Relaxed surfaces of Y5WTaO12 (C2)

Miller indices refer to the conventional cell with roughly a = 12.2 Å, b = 5.8 Å, c = 7.5 Å, beta = 108.0°. A slab's termination, or an adsorbate's site, needn't be the most stable one. Unless it was free, the lattice is the bulk crystal's, which may come from another functional.

A (11-2) slab (48 O, 4 Ta, 4 W and 20 Y atoms), relaxed in r2SCAN with the first 35 atoms held:
76
Lattice="6.7694 0 0 -0.2928 11.8766 0 0 0 27.3314" pbc="T T F"
O 1.921 4.658 11.277
O 5.031 6.467 11.324
O 5.119 10.516 11.3
W -0.119 11.609 11.382
O 0.944 9.827 11.692
Y 2.689 2.626 11.964
Y 6.539 4.853 11.996
Y 2.853 6.613 12.092
Y 5.938 8.37 12.186
Y 2.998 10.632 12.244
O 4.744 3.428 12.515
Ta 5.831 1.607 12.795
O 4.053 0.8 12.936
O 0.62 2.783 12.931
O 0.663 6.752 12.885
O 3.785 8.595 12.897
O -0.242 11.836 13.376
O 3.469 5.567 13.956
O 6.144 4.754 14.424
O 6.208 8.843 14.43
O 2.928 2.824 14.453
W 4.46 3.917 14.535
O 2.548 10.652 14.477
O 5.523 2.135 14.845
Y 0.206 6.811 15.117
Y 4.056 9.038 15.149
Y 0.37 10.798 15.245
Y 3.748 0.678 15.339
Y 0.808 2.94 15.397
O 2.261 7.613 15.667
Ta 3.348 5.792 15.947
O 4.949 10.937 16.038
O 1.594 0.903 16.05
O 1.57 4.985 16.089
O 4.906 6.968 16.084
O 1.406 9.082 7.644
O 0.899 6.278 8.003
O 4.046 8.205 8.009
O 4.456 0.442 8.275
O 0.868 2.292 8.349
W 2.339 7.433 8.266
O 3.44 5.664 8.583
Y 4.773 10.281 8.905
Y 2.347 0.758 8.961
Y 5.503 2.336 8.956
Y 1.743 4.255 9.077
Y 5.408 6.418 9.109
O 0.142 11.131 9.34
Ta 1.201 9.303 9.583
O 6.281 4.423 9.71
O 3.279 2.606 9.759
O 6.202 8.494 9.782
O 2.798 10.453 9.836
O 2.226 7.627 10.197
O 5.964 1.392 10.811
O 1.859 0.596 11.242
O 4.328 4.138 16.511
O 0.984 9.756 17.11
O 0.453 7.022 17.518
O 3.678 8.944 17.532
O 4.029 1.17 17.581
O 0.241 2.941 17.581
W 2.001 8.124 17.742
O 3.055 6.316 18.016
Y 1.805 1.299 18.278
Y 4.541 11.016 18.281
Y 4.804 3.202 18.377
Y 1.177 4.802 18.374
Y 5.191 7.169 18.436
O -0.233 11.796 18.852
O 2.663 3.265 18.984
O 5.838 5.126 19.03
Ta 0.851 10.022 19.047
O 5.835 9.21 19.235
O 2.388 11.205 19.234
O 1.794 8.347 19.671

A (001) slab (24 O, 2 Ta, 2 W and 10 Y atoms), relaxed in r2SCAN with the first 16 atoms held:
38
Lattice="5.7981 0 0 -2.899 6.1172 0 0 0 28.4578" pbc="T T F"
Y 2.893 1.544 11.697
O -1.433 3.23 12.129
O 1.44 3.237 12.153
Y 2.896 4.957 12.679
O 1.466 0.568 13.229
O 4.339 0.561 13.204
Y -0.006 2.254 13.661
O 2.89 4.278 14.797
O 0.017 4.229 14.933
Y 2.918 0.385 14.976
O 1.412 2.019 15.66
O 4.443 1.952 15.654
Ta -1.611 3.798 16.252
W 1.59 3.798 16.252
O 1.412 5.577 16.845
O -1.355 5.644 16.851
O -0.018 0.556 7.736
O 2.938 0.54 7.823
Y 2.928 2.674 8.266
O -1.374 4.193 8.597
O 1.417 4.267 8.577
Ta -1.555 6.04 9.024
W 1.563 6.038 9.037
O 1.551 1.822 9.772
O 4.294 1.753 9.784
Y 0.006 3.377 10.379
O 0.019 5.664 10.416
O 2.905 5.708 10.507
Y 0.017 1.092 17.487
O 0.018 3.357 17.571
O 2.889 3.259 17.684
Y -0.008 5.277 18.921
O 4.371 0.93 19.32
O 1.428 0.939 19.355
Y 2.89 2.693 19.743
O -1.55 4.367 20.211
O 1.538 4.365 20.219
Y 2.892 5.945 20.636

A (11-1) slab (36 O, 3 Ta, 3 W and 15 Y atoms), relaxed in r2SCAN with the first 19 atoms held:
57
Lattice="6.7694 0 0 2.1903 8.313 0 0 0 27.6044" pbc="T T F"
Y 3.076 1.852 12.154
O 2.308 3.993 12.289
O 2.628 7.163 12.449
O 6.63 8.107 12.361
Ta 6.218 0.595 12.536
O 5.131 2.386 12.968
Y 6.926 3.901 13.028
O 5.418 5.649 13.019
O 1.007 1.631 13.109
Y 3.24 5.493 13.785
O 3.315 1.091 14.533
Y 6.325 7.083 14.539
O 5.91 0.306 14.633
O 7.819 5.321 14.571
W 4.847 2.072 15.023
O 3.856 3.818 15.113
O 6.531 2.889 15.237
O 4.172 7.022 15.282
Y 1.195 0.841 15.45
O 2.493 6.163 6.932
O 5.512 7.387 7.635
Y 7.748 7.666 7.729
O 4.826 4.583 7.902
Ta 4.046 6.237 7.937
O 4.829 1.334 7.957
O 3.038 8.198 8.491
Y 2.671 1.353 8.612
O 1.198 2.974 8.685
Y 5.765 2.929 9.165
O 3.76 6.026 9.898
O 7.896 6.812 9.85
O 3.569 2.697 10.132
Y 2.034 4.386 10.111
W 2.715 7.814 10.483
O 2.325 0.181 10.648
O 6.339 1.227 10.622
O 6.654 4.434 10.791
Y 5.831 6.48 11.051
Y 7.376 4.536 16.725
O 1.938 2.463 16.848
O 6.597 6.642 16.804
O 4.735 1.521 16.942
Ta 3.727 3.257 17.048
O 0.68 0.036 17.447
O 2.661 5.009 17.512
Y 4.409 6.642 17.537
O 5.302 4.304 17.672
Y 7.476 8.168 18.396
Y 1.588 1.47 18.898
O 5.289 8.149 18.879
O 3.427 2.969 19.062
O 7.664 3.884 19.157
O 6.228 1.494 19.622
W 2.572 4.911 19.647
O 1.942 6.568 19.694
Y 5.526 3.484 19.781
O 3.83 4.675 20.912
